Relaxed point defects in Rb2K2OCl2 (I4/mmm)

Each is one defect in a periodic cell, named by the atoms that it adds and removes. Nearby atoms may have rearranged, and its site needn't be the most stable one. Unless it was free, the lattice is the bulk crystal's, which may come from another functional.

Rb in place of one Cl atom (Cl15K16O8Rb17, charge +1, atomic moments summing to 0.4 μB), loosely relaxed in r2SCAN+rVV10:
56
Lattice="-10.1012 0 0 0 -10.1012 0 -5.0506 -5.0506 16.5058" pbc="T T T"
O -5.057 -5.035 0.035
K -10.089 -2.507 0.017
K -5.076 -2.507 -0.001
Cl -7.542 -7.531 2.211
Cl -2.566 -7.524 2.227
Cl -2.557 -2.551 2.199
Cl -7.558 -2.539 2.181
Rb -5.049 -10.064 2.622
Rb -10.126 -10.035 2.611
Rb -10.123 -5.063 2.592
Rb -5.043 -5.048 2.649
Rb -7.45 -2.661 5.389
Rb -2.597 -2.644 5.428
Rb -7.455 -7.489 5.461
Rb -2.634 -7.449 5.498
Cl -10.004 -5.203 5.844
Cl -4.968 -10.253 5.88
Cl -5.044 -5.01 6.112
Rb -9.956 -10.586 7.517
O -7.812 -12.442 8.115
O -12.427 -12.508 8.166
K -6.904 -10.031 8.225
K -2.977 -10.032 8.243
O -7.603 -7.619 8.213
O -2.531 -7.548 8.245
K -10.117 -7.251 8.232
K -7.438 -5.021 8.243
K -5.042 -2.544 8.208
K -10.124 -3.45 8.279
K -2.757 -5 8.4
K -5.064 -7.323 8.519
Cl -5.154 -4.798 10.468
Cl -4.994 -10.11 10.592
Cl -10.138 -10.006 10.676
Cl -10.109 -5.22 10.66
Rb -7.702 -12.457 10.915
Rb -12.518 -12.427 10.955
Rb -12.472 -7.678 11.006
Rb -7.762 -7.667 10.983
Rb -5.051 -5.057 13.803
Rb -10.107 -10.094 13.922
Rb -5.06 -10.058 13.851
Rb -10.118 -5.01 13.876
Cl -12.61 -12.608 14.192
Cl -7.607 -12.594 14.173
Cl -12.64 -7.561 14.23
Cl -7.575 -7.573 14.214
O -5.06 -15.13 16.448
K -5.066 -12.61 16.436
K -12.635 -15.129 16.502
O -10.107 -15.135 16.491
K -10.095 -12.612 16.504
K -12.634 -10.096 16.502
K -7.581 -10.07 16.484
O -5.057 -10.088 16.461
K -7.585 -5.067 16.473

K in place of one O atom (Cl16K17O7Rb16, charge +3), loosely relaxed in r2SCAN+rVV10:
56
Lattice="-10.1012 0 0 0 -10.1012 0 -5.0506 -5.0506 16.5058" pbc="T T T"
K -5.019 -7.563 0.023
O -5.045 -10.102 0.098
O -10.104 -5.06 0.096
K -7.566 -5.06 0.143
K -5.084 -2.54 0.118
K -7.385 -10.074 0.284
K -2.706 -10.106 0.293
K -10.104 -7.398 0.298
K -10.099 -2.719 0.276
Cl -7.695 -7.696 2.248
Cl -2.404 -7.697 2.244
Cl -7.738 -2.355 2.246
Cl -2.38 -2.391 2.244
Rb -4.992 -5.133 2.707
Rb -5.061 -10.099 2.91
Rb -10.132 -5.038 2.909
Rb -10.11 -10.089 3.188
Rb -7.541 -7.535 5.645
Rb -2.569 -7.525 5.645
Rb -7.536 -2.561 5.635
Rb -2.569 -2.565 5.636
Cl -5.051 -5.038 5.848
Cl -5.044 -10.093 6.019
Cl -10.103 -5.05 6.019
Cl -10.092 -10.096 6.154
K -5.05 -12.544 8.159
K -7.564 -10.098 8.249
K -2.528 -10.099 8.226
K -5.051 -7.67 8.169
K -10.101 -7.563 8.25
K -12.54 -5.049 8.169
K -7.665 -5.048 8.16
K -10.1 -2.536 8.231
O -12.618 -12.617 8.262
O -7.582 -12.617 8.265
O -12.62 -7.58 8.269
O -7.582 -7.579 8.269
Cl -5.058 -5.06 9.763
Cl -10.09 -10.095 10.549
Cl -5.038 -10.109 10.605
Cl -10.106 -5.042 10.605
Rb -12.549 -12.548 10.846
Rb -7.642 -12.56 10.854
Rb -12.572 -7.636 10.855
Rb -7.622 -7.624 10.861
Rb -5.017 -4.982 12.543
Rb -10.246 -10.069 13.726
Rb -5.046 -10.123 13.817
Rb -10.079 -5.084 13.818
Cl -13.071 -13.064 14.457
Cl -7.11 -13.088 14.462
Cl -13.058 -7.123 14.46
Cl -7.11 -7.118 14.452
K -5.043 -5.065 15.438
O -10.11 -10.1 16.393
K -7.593 -10.063 16.502

K in place of one Cl atom (Cl15K17O8Rb16, charge +2), loosely relaxed in r2SCAN+rVV10:
56
Lattice="-10.1012 0 0 0 -10.1012 0 -5.0506 -5.0506 16.5058" pbc="T T T"
O -5.054 -5.027 0.036
Cl -7.581 -7.582 2.236
Cl -2.53 -7.576 2.244
Cl -7.631 -2.472 2.211
Cl -2.481 -2.487 2.21
Rb -10.111 -10.026 2.542
Rb -10.123 -5.064 2.528
Rb -5.05 -10.046 2.592
Rb -5.03 -5.057 2.621
Rb -7.383 -2.737 5.38
Rb -2.691 -2.715 5.386
Rb -7.317 -7.369 5.462
Rb -2.728 -7.345 5.48
Cl -10.045 -5.411 5.733
Cl -5.005 -10.295 5.874
Cl -5.029 -4.966 6.152
K -10.081 -10.843 7.751
O -7.916 -12.445 8.044
O -12.284 -12.445 8.056
K -10.102 -3.663 8.085
K -5.036 -12.576 8.225
K -7.032 -10.023 8.188
K -3.02 -10.006 8.249
O -7.569 -7.57 8.169
O -2.52 -7.539 8.185
K -10.091 -7.328 8.289
K -7.368 -5.003 8.331
K -2.739 -4.987 8.389
K -5.048 -7.358 8.611
Cl -5.058 -10.145 10.531
Cl -5.069 -4.745 10.474
Cl -10.128 -9.933 10.634
Cl -10.093 -5.201 10.641
Rb -7.741 -12.456 10.896
Rb -12.459 -12.447 10.912
Rb -7.741 -7.655 10.985
Rb -12.465 -7.615 11.001
Rb -5.039 -10.042 13.789
Rb -5.059 -5.045 13.8
Rb -10.114 -10.088 13.91
Rb -10.107 -5.001 13.862
Cl -7.613 -12.6 14.14
Cl -12.603 -12.604 14.154
Cl -7.566 -7.551 14.195
Cl -12.644 -7.548 14.213
K -5.096 -12.598 16.347
K -12.626 -15.105 16.447
O -5.056 -10.086 16.407
K -7.577 -10.036 16.429
K -7.592 -5.085 16.435
O -10.107 -15.13 16.481
O -5.061 -15.122 16.475
K -10.069 -12.61 16.471
K -12.636 -10.121 16.474
K -15.122 -7.561 16.467
K -10.155 -7.548 16.488
